Relaxed point defects in Pb8CdB6O18 (R-3)

Each is one defect in a periodic cell, named by the atoms that it adds and removes. Nearby atoms may have rearranged, and its site needn't be the most stable one. Unless it was free, the lattice is the bulk crystal's, which may come from another functional.

One interstitial Pb atom (B12Cd2O36Pb17, charge +4), relaxed in r2SCAN:
67
Lattice="-4.8315 -8.3685 0 -9.6631 0 0 0 -5.579 -12.5863" pbc="T T T"
O -5.773 -12.584 -10.995
Pb -3.726 -11.125 -10.959
Pb -7.756 -7.959 -10.983
O -10.368 -7.142 -11.006
Pb -2.96 -6.042 -10.977
O -7.932 -5.498 -11.038
O -11.177 -12.185 -10.701
O -8.014 -11.973 -10.729
B -6.669 -11.587 -10.655
O -9.757 -9.376 -10.725
B -10.78 -8.417 -10.67
B -6.638 -5.188 -10.677
O -6.266 -10.341 -10.253
O -2.399 -8.711 -10.288
O -5.727 -6.138 -10.292
Pb -9.646 -11.184 -9.605
Pb -9.636 -5.62 -8.805
O -13.519 -11.369 -8.707
O -7.868 -7.723 -8.709
O -2.718 -6.074 -8.724
B -12.325 -11.829 -8.183
B -8.856 -8.54 -8.19
B -2.907 -4.818 -8.177
O -11.269 -10.897 -8.052
O -8.571 -9.922 -8.069
O -4.239 -4.355 -8.053
Pb -5.735 -6.314 -7.951
Pb -6.132 -10.253 -7.926
Pb -12.217 -8.616 -7.94
O -10.055 -8.013 -7.826
O -7.369 -4.764 -7.817
O -1.839 -4.075 -7.781
Cd -9.64 -11.174 -6.393
O -12.699 -9.687 -5.011
O -4.54 -6.186 -4.99
O -10.293 -9.556 -4.901
O -6.829 -9.258 -4.917
O -5.882 -4.184 -4.894
O -3.067 -3.052 -4.916
Pb -8.589 -7.836 -4.715
Pb -2.423 -5.381 -4.728
Pb -8.246 -3.544 -4.736
B -11.55 -9.06 -4.567
B -5.675 -5.52 -4.567
B -2.014 -2.22 -4.548
O -11.667 -7.927 -3.776
O -6.6 -6.206 -3.793
O -0.963 -2.723 -3.794
Pb -4.793 -8.35 -3.734
Pb -4.816 -2.82 -3.207
O -3.031 -4.898 -2.557
O -7.507 -3.265 -2.577
O -8.714 -8.512 -2.525
B -7.678 -8.956 -1.73
B -3.901 -5.589 -1.738
B -7.673 -2.191 -1.727
Pb -11.066 -7.647 -1.611
Pb -7.141 -5.806 -1.62
Pb -10.709 -3.307 -1.61
O -6.633 -8.144 -1.379
O -3.716 -6.906 -1.413
O -8.909 -1.717 -1.373
O -5.014 -4.883 -1.213
O -2.896 -1.917 -1.245
O -6.509 -1.583 -1.193
Cd -14.465 -8.379 -0.068
Pb -4.785 -2.794 -0.04

One interstitial Pb atom (B12Cd2O36Pb17, charge +2), loosely relaxed in r2SCAN:
67
Lattice="-4.8315 -8.3685 0 -9.6631 0 0 0 -5.579 -12.5863" pbc="T T T"
O -5.449 -12.363 -11.104
O -9.521 -9.001 -11.088
O -10.724 -6.94 -11.065
O -7.941 -5.863 -11.107
O -7.835 -12.321 -11.024
O -11.567 -12.175 -11.017
Pb -3.706 -10.807 -10.916
Pb -7.439 -8.146 -10.931
Pb -3.28 -6.184 -10.941
B -6.613 -11.732 -10.735
B -10.653 -8.275 -10.745
B -6.816 -5.163 -10.746
O -6.579 -10.505 -10.096
O -11.692 -8.916 -10.093
O -5.755 -5.805 -10.129
Pb -9.661 -11.137 -9.889
Pb -9.637 -5.623 -8.919
O -13.551 -11.328 -8.755
O -7.85 -7.703 -8.777
O -2.76 -6.106 -8.778
B -12.423 -11.776 -8.069
B -8.775 -8.476 -8.079
B -2.927 -4.907 -8.089
Pb -12.082 -8.592 -7.857
Pb -5.812 -6.207 -7.871
Pb -6.188 -10.378 -7.846
O -8.478 -9.783 -7.789
O -7.518 -4.745 -7.754
O -4.202 -4.487 -7.796
O -11.455 -10.869 -7.726
O -9.957 -7.876 -7.702
O -1.803 -4.21 -7.714
Cd -9.639 -11.167 -6.483
O -10.275 -9.567 -4.868
O -5.873 -4.174 -4.864
O -3.077 -3.053 -4.892
O -12.674 -9.702 -4.763
O -4.544 -6.174 -4.801
O -6.841 -9.273 -4.742
Pb -8.593 -7.826 -4.72
Pb -2.411 -5.393 -4.741
Pb -8.228 -3.569 -4.73
B -11.508 -9.033 -4.489
B -5.71 -5.514 -4.502
B -2.001 -2.254 -4.496
O -11.545 -7.819 -3.825
O -6.725 -6.167 -3.825
O -0.931 -2.836 -3.842
Pb -4.805 -8.364 -3.603
Pb -4.785 -2.819 -3.301
O -8.714 -8.446 -2.492
O -2.937 -4.952 -2.518
O -7.619 -3.36 -2.503
B -7.624 -8.941 -1.802
B -3.886 -5.655 -1.803
B -7.736 -2.177 -1.8
Pb -11.091 -7.592 -1.591
Pb -7.186 -5.855 -1.59
Pb -10.618 -3.343 -1.6
O -6.561 -8.139 -1.478
O -3.723 -6.983 -1.501
O -8.965 -1.651 -1.49
O -5.042 -4.978 -1.37
O -2.793 -1.923 -1.413
O -6.568 -1.516 -1.383
Pb -4.791 -2.804 -0.293
Cd -9.644 -0.025 -0.008

One interstitial Pb atom (B12Cd2O36Pb17, charge +1, atomic moments summing to 0.4 μB), loosely relaxed in r2SCAN:
67
Lattice="-4.8315 -8.3685 0 -9.6631 0 0 0 -5.579 -12.5863" pbc="T T T"
O -5.455 -12.402 -11.058
O -9.571 -9.015 -11.077
O -7.974 -5.833 -11.068
O -7.837 -12.269 -11.049
O -11.512 -12.202 -11.019
O -10.701 -6.917 -11.03
Pb -3.254 -6.149 -10.955
Pb -3.68 -10.87 -10.934
Pb -7.494 -8.121 -10.937
B -6.605 -11.713 -10.745
B -10.688 -8.264 -10.746
B -6.808 -5.184 -10.739
O -6.545 -10.477 -10.125
O -11.763 -8.882 -10.132
O -5.763 -5.863 -10.138
Pb -9.649 -11.138 -9.875
Pb -9.651 -5.619 -8.935
O -13.53 -11.32 -8.756
O -7.85 -7.712 -8.761
O -2.756 -6.086 -8.776
B -12.399 -11.77 -8.079
B -8.786 -8.49 -8.085
B -2.931 -4.886 -8.092
Pb -6.19 -10.342 -7.856
Pb -12.113 -8.612 -7.866
Pb -5.8 -6.209 -7.869
O -11.424 -10.862 -7.75
O -8.483 -9.797 -7.794
O -7.49 -4.738 -7.767
O -4.213 -4.472 -7.809
O -9.986 -7.908 -7.746
O -1.814 -4.171 -7.732
Cd -9.635 -11.171 -6.444
O -12.726 -9.718 -4.877
O -10.318 -9.554 -4.884
O -5.869 -4.208 -4.866
O -3.034 -3.022 -4.886
O -6.816 -9.215 -4.844
O -4.489 -6.183 -4.825
Pb -8.609 -7.776 -4.684
Pb -2.336 -5.389 -4.682
Pb -8.245 -3.612 -4.709
B -11.569 -9.063 -4.527
B -5.661 -5.537 -4.51
B -1.98 -2.184 -4.526
O -11.663 -7.882 -3.806
O -6.645 -6.233 -3.824
O -0.906 -2.708 -3.826
Pb -4.794 -8.363 -3.628
Pb -4.765 -2.802 -3.251
O -8.713 -8.643 -2.557
O -3.002 -4.886 -2.525
O -7.563 -3.304 -2.543
B -7.645 -9.033 -1.766
B -3.914 -5.61 -1.776
B -7.683 -2.169 -1.762
Pb -11.028 -7.523 -1.638
Pb -7.311 -5.839 -1.645
Pb -10.569 -3.426 -1.648
O -6.652 -8.156 -1.424
O -3.684 -6.919 -1.444
O -8.92 -1.681 -1.423
O -5.076 -4.953 -1.345
O -2.799 -1.991 -1.306
O -6.516 -1.544 -1.301
Pb -4.811 -2.839 -0.224
Cd -14.484 -8.378 -0.042

O in place of one Cd atom (B12CdO37Pb16, charge -2), loosely relaxed in r2SCAN:
66
Lattice="-4.8315 -8.3685 0 -9.6631 0 0 0 -5.579 -12.5863" pbc="T T T"
Pb -3.827 -11.039 -11.195
O -8.027 -12.344 -11.064
O -9.548 -9.087 -11.109
Pb -3.298 -6.274 -11.071
Pb -7.484 -8.072 -11.048
O -10.774 -7.056 -10.958
O -5.661 -12.425 -10.919
O -11.483 -12.203 -10.864
O -7.953 -5.816 -10.807
B -6.819 -11.76 -10.682
B -10.692 -8.388 -10.719
B -6.777 -5.177 -10.564
O -6.864 -10.509 -10.079
O -11.705 -9.12 -10.116
O -5.692 -5.864 -10.026
Pb -9.696 -11.111 -9.817
Pb -9.728 -5.63 -9.17
O -13.557 -11.397 -8.801
O -7.822 -7.866 -8.794
O -2.884 -6.103 -8.833
B -12.469 -11.833 -8.078
B -8.779 -8.565 -8.077
B -3.018 -4.943 -8.088
Pb -6.215 -10.38 -7.913
Pb -12.152 -8.712 -7.948
O -10.028 -8.028 -7.871
Pb -5.85 -6.277 -7.811
O -7.513 -4.803 -7.767
O -1.907 -4.184 -7.802
O -11.526 -10.92 -7.634
O -8.447 -9.791 -7.55
O -4.26 -4.592 -7.602
Cd -4.862 -2.818 -6.316
O -3.094 -3.093 -4.872
O -10.274 -9.515 -4.841
Pb -8.693 -7.831 -4.768
Pb -2.462 -5.31 -4.754
O -5.971 -4.113 -4.819
O -12.652 -9.761 -4.748
O -6.984 -9.269 -4.709
Pb -8.225 -3.609 -4.683
O -4.575 -6.039 -4.57
B -11.52 -9.027 -4.486
B -2.085 -2.256 -4.465
B -5.783 -5.412 -4.404
O -11.603 -7.798 -3.86
O -6.839 -6.073 -3.795
O -0.975 -2.761 -3.807
Pb -4.879 -8.459 -3.508
Pb -4.844 -2.701 -2.754
O -8.784 -8.304 -2.521
O -2.826 -4.847 -2.514
O -7.668 -3.394 -2.471
B -3.891 -5.476 -1.966
B -7.651 -8.851 -1.924
O -3.86 -6.905 -1.868
B -7.777 -2.129 -1.905
O -6.549 -8.103 -1.659
O -8.986 -1.551 -1.671
Pb -11.081 -7.589 -1.583
O -2.853 -1.826 -1.591
O -6.599 -1.461 -1.574
Pb -7.086 -5.879 -1.518
O -5.008 -4.864 -1.496
Pb -10.655 -3.126 -1.514
O -13.117 -7.088 -0.438

O in place of one B atom (B11Cd2O37Pb16, charge +1), loosely relaxed in r2SCAN:
66
Lattice="-4.8315 -8.3685 0 -9.6631 0 0 0 -5.579 -12.5863" pbc="T T T"
Cd -9.643 -5.579 -12.518
O -9.419 -8.955 -11.175
O -7.825 -5.858 -11.208
O -7.846 -12.51 -11.081
O -5.448 -12.3 -11.137
O -11.672 -12.043 -11.064
O -10.768 -6.964 -11.124
Pb -3.779 -10.614 -10.985
Pb -7.287 -8.166 -11.024
Pb -3.409 -6.376 -10.931
B -6.688 -11.82 -10.778
B -10.569 -8.283 -10.788
B -6.822 -5.029 -10.775
O -6.791 -10.605 -10.111
O -11.528 -8.978 -10.061
O -5.74 -5.534 -10.067
Pb -9.641 -11.145 -9.899
Pb -9.644 -5.59 -8.958
O -13.527 -11.177 -8.788
O -7.762 -7.767 -8.839
O -2.859 -6.16 -8.741
B -12.446 -11.704 -8.095
B -8.724 -8.453 -8.111
B -2.943 -4.942 -8.077
Pb -6.247 -10.385 -7.905
Pb -11.989 -8.602 -7.855
Pb -5.844 -6.107 -7.872
O -7.623 -4.686 -7.782
O -1.772 -4.262 -7.797
O -11.412 -10.895 -7.693
O -8.534 -9.764 -7.748
O -9.867 -7.773 -7.718
O -4.169 -4.451 -7.693
Cd -9.641 -11.149 -6.301
O -6.821 -9.29 -4.87
Pb -8.566 -7.864 -4.856
O -10.239 -9.517 -4.768
Pb -8.207 -3.536 -4.792
O -3.092 -3.049 -4.796
O -12.634 -9.675 -4.715
O -4.669 -6.137 -4.744
Pb -2.523 -5.359 -4.726
O -5.921 -4.088 -4.709
B -2.013 -2.256 -4.499
B -11.47 -8.989 -4.429
B -5.814 -5.443 -4.431
O -11.546 -7.751 -3.809
O -6.89 -6.094 -3.839
O -0.907 -2.775 -3.839
Pb -4.836 -8.4 -3.67
Pb -4.82 -2.815 -2.795
O -8.747 -8.388 -2.473
O -2.917 -5.029 -2.477
O -7.925 -3.43 -2.448
B -3.972 -5.694 -1.87
B -7.865 -2.159 -1.856
O -6.678 -1.508 -1.686
O -6.534 -8.152 -1.598
Pb -7.263 -5.703 -1.623
O -5.147 -5.009 -1.616
Pb -10.526 -3.363 -1.648
Pb -11.226 -7.6 -1.543
O -3.848 -7.027 -1.526
O -2.782 -1.85 -1.46
O -9.06 -1.599 -1.452
O -7.79 -8.811 -1.393

O in place of one B atom (B11Cd2O37Pb16, charge +3, atomic moments summing to 1.7 μB), loosely relaxed in r2SCAN:
66
Lattice="-4.8315 -8.3685 0 -9.6631 0 0 0 -5.579 -12.5863" pbc="T T T"
Cd -9.663 -5.611 -12.557
O -5.663 -12.488 -11.058
O -7.829 -5.601 -11.127
Pb -3.746 -10.809 -11.011
Pb -7.498 -8.062 -11.024
O -10.435 -7.157 -11.044
Pb -3.229 -6.383 -11.003
O -11.232 -12.143 -10.679
O -7.981 -12.142 -10.686
B -6.67 -11.645 -10.661
O -9.657 -9.355 -10.683
B -6.62 -5.163 -10.667
B -10.714 -8.433 -10.634
O -6.367 -10.366 -10.221
O -11.97 -8.766 -10.153
O -5.672 -6.051 -10.185
Pb -9.605 -11.219 -9.587
Pb -9.619 -5.582 -8.973
O -13.484 -11.262 -8.772
O -7.735 -7.822 -8.765
O -2.803 -6.157 -8.717
B -12.326 -11.779 -8.222
B -8.761 -8.559 -8.211
B -2.911 -4.879 -8.207
O -11.234 -10.904 -8.007
O -8.561 -9.949 -8.016
O -4.21 -4.357 -7.977
Pb -6.131 -10.314 -7.913
Pb -5.767 -6.251 -7.858
O -7.431 -4.728 -7.872
O -1.795 -4.15 -7.908
Pb -12.081 -8.585 -7.834
O -9.918 -7.954 -7.815
Cd -9.65 -11.105 -6.224
O -6.938 -9.256 -5.026
Pb -8.584 -7.727 -4.919
O -12.653 -9.669 -4.785
O -10.25 -9.411 -4.81
O -4.709 -6.093 -4.824
Pb -2.558 -5.408 -4.787
O -5.971 -4.034 -4.82
Pb -8.237 -3.547 -4.747
O -3.163 -3.047 -4.718
B -11.509 -8.961 -4.456
B -5.835 -5.374 -4.492
B -2.119 -2.173 -4.489
O -11.649 -7.748 -3.793
O -6.908 -5.994 -3.846
Pb -4.877 -8.478 -3.681
O -1.035 -2.549 -3.722
Pb -4.687 -2.632 -2.559
O -8.784 -8.261 -2.506
O -2.751 -5.182 -2.517
O -7.812 -3.387 -2.497
B -3.915 -5.64 -1.912
B -7.817 -2.15 -1.851
O -5.021 -4.813 -1.788
Pb -7.167 -5.484 -1.662
O -6.686 -8.069 -1.598
Pb -11.296 -7.528 -1.576
Pb -10.825 -3.42 -1.593
O -6.594 -1.536 -1.608
O -8.995 -1.567 -1.468
O -7.976 -8.399 -1.392
O -3.935 -6.928 -1.434
O -3.103 -2.49 -1.068

O in place of one B atom (B11Cd2O37Pb16, charge -1), loosely relaxed in r2SCAN:
66
Lattice="-4.8315 -8.3685 0 -9.6631 0 0 0 -5.579 -12.5863" pbc="T T T"
Cd -9.653 -5.582 -12.567
O -5.437 -12.324 -11.066
O -7.92 -5.847 -11.114
O -7.833 -12.507 -11.025
O -11.726 -12.047 -11.015
Pb -3.816 -10.613 -10.993
O -9.456 -8.914 -11.049
Pb -7.327 -8.129 -11.041
O -10.734 -6.882 -10.973
Pb -3.385 -6.401 -11.024
B -6.873 -5.033 -10.75
B -6.676 -11.817 -10.738
B -10.61 -8.234 -10.715
O -6.762 -10.583 -10.096
O -11.657 -8.916 -10.113
O -5.771 -5.569 -10.101
Pb -9.652 -11.178 -9.86
Pb -9.65 -5.585 -9.007
O -13.517 -11.093 -8.75
O -7.708 -7.796 -8.807
O -2.982 -6.191 -8.705
B -8.732 -8.483 -8.171
B -12.418 -11.661 -8.117
B -3.011 -4.942 -8.118
Pb -6.295 -10.407 -7.856
Pb -12.045 -8.623 -7.855
O -9.921 -7.83 -7.918
Pb -5.825 -6.09 -7.888
O -1.827 -4.272 -7.878
O -11.343 -10.871 -7.773
O -8.56 -9.8 -7.806
O -7.586 -4.64 -7.822
O -4.224 -4.375 -7.775
Cd -9.644 -11.102 -6.232
O -2.941 -3.139 -4.996
O -12.662 -9.866 -4.858
O -10.289 -9.388 -4.859
Pb -8.674 -7.606 -4.871
O -4.458 -6.045 -4.818
Pb -2.314 -5.413 -4.718
O -5.869 -4.083 -4.67
Pb -8.201 -3.672 -4.722
O -7.045 -9.247 -4.602
B -11.584 -9.078 -4.505
B -5.628 -5.434 -4.441
B -2.059 -2.233 -4.447
O -6.611 -6.22 -3.868
O -11.86 -7.905 -3.825
O -0.952 -2.715 -3.744
Pb -4.906 -8.388 -3.582
O -9.208 -6.866 -2.857
Pb -4.644 -2.788 -2.667
O -2.686 -5.216 -2.48
O -7.955 -3.551 -2.467
B -3.889 -5.675 -1.912
B -7.76 -2.303 -1.856
Pb -11.104 -7.564 -1.729
Pb -7.408 -5.997 -1.719
O -4.945 -4.83 -1.705
O -6.52 -1.741 -1.734
O -3.955 -7.008 -1.567
Pb -10.492 -3.43 -1.59
O -6.547 -8.369 -1.513
O -8.896 -1.688 -1.364
O -2.962 -0.718 -1.303
O -2.693 -2.105 -0.948

O in place of one B atom (B11Cd2O37Pb16, charge -3), loosely relaxed in r2SCAN:
66
Lattice="-4.8315 -8.3685 0 -9.6631 0 0 0 -5.579 -12.5863" pbc="T T T"
Pb -3.315 -6.476 -11.181
O -7.832 -12.479 -11.14
Pb -3.735 -10.631 -11.136
Pb -7.38 -8.056 -11.136
O -7.928 -5.773 -11.111
O -5.446 -12.35 -11.026
O -9.487 -8.95 -10.978
O -10.673 -6.877 -10.982
O -11.617 -12.043 -10.919
B -6.685 -11.815 -10.77
B -10.623 -8.229 -10.7
B -6.827 -5.036 -10.729
O -11.738 -8.855 -10.158
O -6.791 -10.584 -10.123
O -5.747 -5.671 -10.142
Pb -9.561 -11.188 -9.851
Pb -9.636 -5.568 -9.064
O -7.722 -7.768 -8.844
O -13.495 -11.09 -8.741
O -2.946 -6.183 -8.709
B -8.732 -8.472 -8.211
B -12.38 -11.651 -8.149
B -2.984 -4.937 -8.141
O -9.95 -7.858 -8.006
Pb -6.263 -10.387 -7.915
Pb -12.069 -8.628 -7.875
Pb -5.758 -6.114 -7.915
O -7.506 -4.637 -7.881
O -1.808 -4.238 -7.92
O -11.307 -10.846 -7.814
O -8.523 -9.768 -7.795
O -4.199 -4.366 -7.792
Cd -9.651 -11.037 -6.225
O -2.881 -3.091 -5.118
O -12.656 -9.801 -4.962
O -10.33 -9.253 -4.953
O -4.501 -5.909 -4.987
Pb -8.75 -7.501 -4.94
Pb -2.384 -5.361 -4.777
O -5.974 -4.013 -4.793
O -7.158 -9.169 -4.679
Pb -8.26 -3.577 -4.727
B -5.693 -5.351 -4.583
B -11.616 -9.025 -4.5
B -2.118 -2.15 -4.469
O -6.661 -6.178 -4.049
O -11.895 -7.959 -3.658
O -1.058 -2.527 -3.659
Pb -5.189 -8.263 -3.644
O -9.148 -7.037 -2.866
O -2.75 -4.977 -2.636
O -8.019 -3.431 -2.536
Pb -4.608 -2.86 -2.46
O -5.011 -5.034 -1.862
B -3.749 -5.577 -1.846
B -7.774 -2.319 -1.753
O -6.213 -7.986 -1.707
Pb -7.353 -6.122 -1.688
Pb -10.956 -7.72 -1.63
O -6.509 -1.808 -1.587
Pb -10.638 -3.316 -1.492
O -13.076 -6.627 -1.043
O -8.829 -1.788 -1.04
O -2.691 -1.875 -0.878
O -3.569 -3.009 -0.382
Cd -4.793 -8.235 -0.087

O in place of one B atom (B11Cd2O37Pb16, charge -2, atomic moments summing to 0.9 μB), loosely relaxed in r2SCAN:
66
Lattice="-4.8315 -8.3685 0 -9.6631 0 0 0 -5.579 -12.5863" pbc="T T T"
O -7.832 -12.393 -11.072
Pb -3.729 -10.69 -11.145
Pb -7.415 -8.044 -11.138
O -7.913 -5.748 -11.117
O -5.443 -12.312 -11.031
O -9.516 -8.934 -11.033
Pb -3.315 -6.329 -11.037
O -11.574 -12.034 -10.917
O -10.631 -6.816 -10.924
B -6.66 -11.742 -10.746
B -10.625 -8.182 -10.712
B -6.805 -5.028 -10.732
O -11.744 -8.798 -10.172
O -6.73 -10.498 -10.125
O -5.736 -5.677 -10.136
Pb -9.586 -11.11 -9.858
Pb -9.611 -5.563 -9.038
O -7.781 -7.709 -8.859
O -13.476 -11.102 -8.781
O -2.934 -6.114 -8.722
B -12.368 -11.635 -8.154
B -8.753 -8.434 -8.19
B -2.99 -4.868 -8.132
Pb -6.235 -10.318 -7.903
Pb -12.1 -8.599 -7.902
O -9.977 -7.843 -7.948
Pb -5.776 -6.113 -7.891
O -7.48 -4.612 -7.852
O -1.824 -4.165 -7.924
O -11.322 -10.8 -7.798
O -8.503 -9.724 -7.776
O -4.218 -4.35 -7.766
Cd -9.644 -11.035 -6.262
O -2.921 -3.119 -5.08
O -12.665 -9.786 -4.956
O -4.542 -5.953 -4.982
Pb -8.759 -7.554 -4.86
O -10.308 -9.362 -4.826
Pb -2.417 -5.415 -4.797
Pb -8.243 -3.582 -4.825
O -5.937 -4.013 -4.694
O -7.144 -9.215 -4.611
B -11.613 -9.036 -4.488
B -5.715 -5.392 -4.546
B -2.113 -2.205 -4.449
O -6.704 -6.201 -4.042
O -11.869 -7.897 -3.734
O -1.027 -2.611 -3.682
Pb -5.215 -8.286 -3.585
O -9.162 -7.056 -2.786
Pb -4.688 -2.923 -2.812
O -2.748 -5.005 -2.645
O -8.116 -3.481 -2.604
B -3.774 -5.562 -1.857
O -5.033 -5.005 -1.936
B -7.806 -2.351 -1.85
O -6.539 -1.842 -1.834
Pb -7.344 -6.15 -1.653
O -6.275 -8.036 -1.647
Pb -11.017 -7.749 -1.645
Pb -10.408 -3.596 -1.633
O -8.821 -1.843 -1.069
O -13.133 -6.581 -1.004
O -2.452 -2.139 -0.601
O -3.574 -2.873 -0.466
Cd -4.799 -8.27 -0.072

O in place of one Pb atom (B12Cd2O37Pb15, charge +2), loosely relaxed in r2SCAN:
66
Lattice="-4.8315 -8.3685 0 -9.6631 0 0 0 -5.579 -12.5863" pbc="T T T"
Cd -9.664 -5.626 -12.494
O -5.642 -12.151 -11.529
O -7.76 -6.004 -11.45
O -1.249 -7.02 -11.314
O -11.928 -12.073 -11.17
O -9.391 -8.878 -11.217
O -7.967 -12.668 -11.135
Pb -7.26 -8.24 -11.09
Pb -3.969 -10.635 -11.016
B -6.824 -11.93 -10.862
Pb -3.448 -6.537 -10.932
B -6.964 -5.058 -10.869
B -10.559 -8.251 -10.818
O -5.887 -5.402 -10.063
Pb -9.733 -11.298 -10.024
O -6.957 -10.847 -10.001
O -11.445 -8.921 -9.973
O -13.773 -11.211 -8.78
O -7.421 -7.953 -8.83
O -3.307 -6.252 -8.639
O -8.827 -5.575 -8.499
B -8.566 -7.967 -8.131
B -3.089 -4.99 -8.066
B -12.742 -11.704 -8.047
Pb -5.74 -6.158 -7.966
Pb -6.253 -10.777 -7.884
O -4.26 -4.217 -7.882
Pb -11.621 -8.524 -7.804
O -9.281 -9.022 -7.651
O -9.208 -6.705 -7.717
O -7.873 -4.745 -7.679
O -1.894 -4.555 -7.625
O -11.714 -11.001 -7.529
Cd -9.684 -11.107 -6.341
O -3.048 -2.755 -4.89
O -10.512 -9.674 -4.782
Pb -2.575 -5.214 -4.761
O -5.644 -4.337 -4.793
Pb -8.594 -7.977 -4.683
Pb -8.03 -3.52 -4.702
O -12.825 -9.309 -4.41
O -6.42 -9.319 -4.397
B -11.508 -8.827 -4.361
O -4.828 -6.535 -4.436
B -5.889 -5.618 -4.362
B -1.834 -2.33 -4.411
O -11.193 -7.564 -3.897
O -7.132 -5.965 -3.864
O -0.912 -3.25 -3.941
Pb -4.789 -8.382 -3.313
Pb -4.793 -2.801 -2.726
O -8.683 -8.422 -2.453
O -2.853 -5 -2.465
O -7.664 -3.369 -2.448
B -3.91 -5.73 -1.968
B -7.767 -2.081 -1.958
B -7.521 -8.967 -1.946
O -3.745 -7.122 -1.765
O -9.06 -1.548 -1.755
O -6.412 -8.117 -1.741
O -5.088 -5.112 -1.665
O -6.636 -1.375 -1.679
Pb -11.024 -7.532 -1.552
Pb -10.62 -3.429 -1.577
O -2.639 -1.929 -1.65
Pb -7.208 -5.834 -1.49

O in place of one Pb atom (B12Cd2O37Pb15, charge -2), loosely relaxed in r2SCAN:
66
Lattice="-4.8315 -8.3685 0 -9.6631 0 0 0 -5.579 -12.5863" pbc="T T T"
O -7.944 -12.781 -11.185
O -5.549 -12.475 -11.064
O -10.81 -7.06 -11.077
Pb -3.46 -6.683 -11.073
O -8.074 -5.984 -11.055
O -11.784 -12.226 -11.045
Pb -3.872 -10.809 -11.009
O -9.426 -9.018 -10.981
Pb -7.31 -8.203 -10.889
B -6.835 -12.029 -10.825
B -10.623 -8.387 -10.747
B -6.982 -5.199 -10.73
O -7.05 -10.815 -10.21
O -11.655 -9.081 -10.128
O -5.895 -5.776 -10.102
Pb -9.583 -11.277 -9.88
Pb -9.746 -5.739 -8.967
O -13.581 -11.269 -8.761
O -7.829 -7.846 -8.69
O -2.904 -6.266 -8.638
B -12.475 -11.809 -8.105
B -2.99 -5.008 -8.097
B -8.799 -8.594 -8.041
Pb -6.177 -10.461 -7.872
Pb -12.132 -8.741 -7.889
Pb -5.834 -6.159 -7.85
O -7.638 -4.79 -7.842
O -4.229 -4.446 -7.81
O -1.832 -4.299 -7.84
O -11.435 -10.987 -7.75
O -8.561 -9.902 -7.691
O -10.006 -7.98 -7.749
Cd -4.904 -2.807 -6.231
O -0.917 -2.651 -5.489
B -6.889 -10.528 -4.934
O -4.546 -6.038 -4.949
O -6.006 -4.128 -4.858
O -12.63 -9.613 -4.804
O -10.234 -9.477 -4.723
O -6.997 -9.163 -4.682
Pb -2.454 -5.262 -4.669
O -3.134 -3.002 -4.68
Pb -8.717 -7.722 -4.636
B -5.711 -5.406 -4.526
B -11.479 -8.975 -4.399
Pb -8.398 -3.389 -4.39
O -6.593 -6.168 -3.754
O -11.565 -7.78 -3.697
Pb -4.948 -8.307 -3.629
O -9.685 -2.279 -2.65
O -3.001 -4.999 -2.481
Pb -4.525 -2.781 -2.516
O -8.711 -8.074 -2.424
O -7.114 -3.124 -2.398
B -3.925 -5.686 -1.722
B -7.451 -2.021 -1.706
B -7.742 -8.655 -1.602
Pb -7.148 -5.701 -1.618
O -8.815 -1.617 -1.646
O -6.53 -7.982 -1.476
Pb -11.071 -7.403 -1.481
O -3.719 -6.985 -1.326
O -5.049 -4.984 -1.314
O -6.578 -1.231 -1.036
O -3.187 -1.421 -0.913
Cd -0.092 -0.123 -0.003

O in place of one Pb atom (B12Cd2O37Pb15, charge -1, atomic moments summing to 0.9 μB), loosely relaxed in r2SCAN:
66
Lattice="-4.8315 -8.3685 0 -9.6631 0 0 0 -5.579 -12.5863" pbc="T T T"
Cd -0.105 -5.666 -12.576
O -7.937 -12.743 -11.221
O -5.545 -12.423 -11.093
O -11.808 -12.189 -11.09
O -10.817 -7.057 -11.102
Pb -3.469 -6.653 -11.06
O -8.043 -5.975 -11.13
Pb -3.859 -10.722 -11.002
O -9.432 -9.019 -10.963
Pb -7.324 -8.201 -10.886
B -6.831 -12.005 -10.823
B -6.984 -5.163 -10.766
B -10.628 -8.375 -10.744
O -7.056 -10.822 -10.145
O -11.659 -9.056 -10.105
O -5.904 -5.716 -10.103
Pb -9.584 -11.262 -9.878
Pb -9.746 -5.732 -8.966
O -13.586 -11.204 -8.761
O -7.831 -7.823 -8.702
O -2.9 -6.242 -8.69
B -12.503 -11.768 -8.089
B -2.979 -5.007 -8.093
B -8.804 -8.562 -8.041
Pb -6.207 -10.476 -7.856
Pb -12.123 -8.696 -7.881
Pb -5.878 -6.133 -7.858
O -7.681 -4.756 -7.857
O -4.21 -4.45 -7.781
O -1.811 -4.323 -7.801
O -11.476 -10.96 -7.67
O -8.577 -9.872 -7.696
O -9.998 -7.929 -7.733
Cd -4.879 -2.808 -6.239
O -0.891 -2.658 -5.368
O -5.992 -4.266 -4.975
B -2.052 -2.178 -4.861
O -4.566 -6.2 -4.833
O -10.255 -9.528 -4.702
Pb -2.439 -5.281 -4.7
O -3.149 -3.012 -4.667
O -12.66 -9.492 -4.634
O -7.018 -9.185 -4.571
Pb -8.764 -7.724 -4.639
B -5.746 -5.507 -4.515
Pb -8.306 -3.35 -4.506
B -11.439 -8.912 -4.364
O -11.377 -7.662 -3.764
O -6.647 -6.213 -3.722
Pb -5.041 -8.264 -3.611
O -2.947 -5.056 -2.489
Pb -4.496 -2.813 -2.491
O -9.673 -2.104 -2.547
O -8.736 -8.001 -2.391
O -7.176 -3.222 -2.446
B -3.919 -5.769 -1.823
B -7.416 -2.106 -1.74
B -7.761 -8.658 -1.631
O -3.791 -7.136 -1.609
O -6.527 -8.014 -1.509
Pb -11.052 -7.429 -1.484
Pb -7.159 -5.715 -1.547
O -8.792 -1.719 -1.495
O -5.007 -5.073 -1.332
O -6.49 -1.308 -1.184
O -3.199 -1.449 -0.989
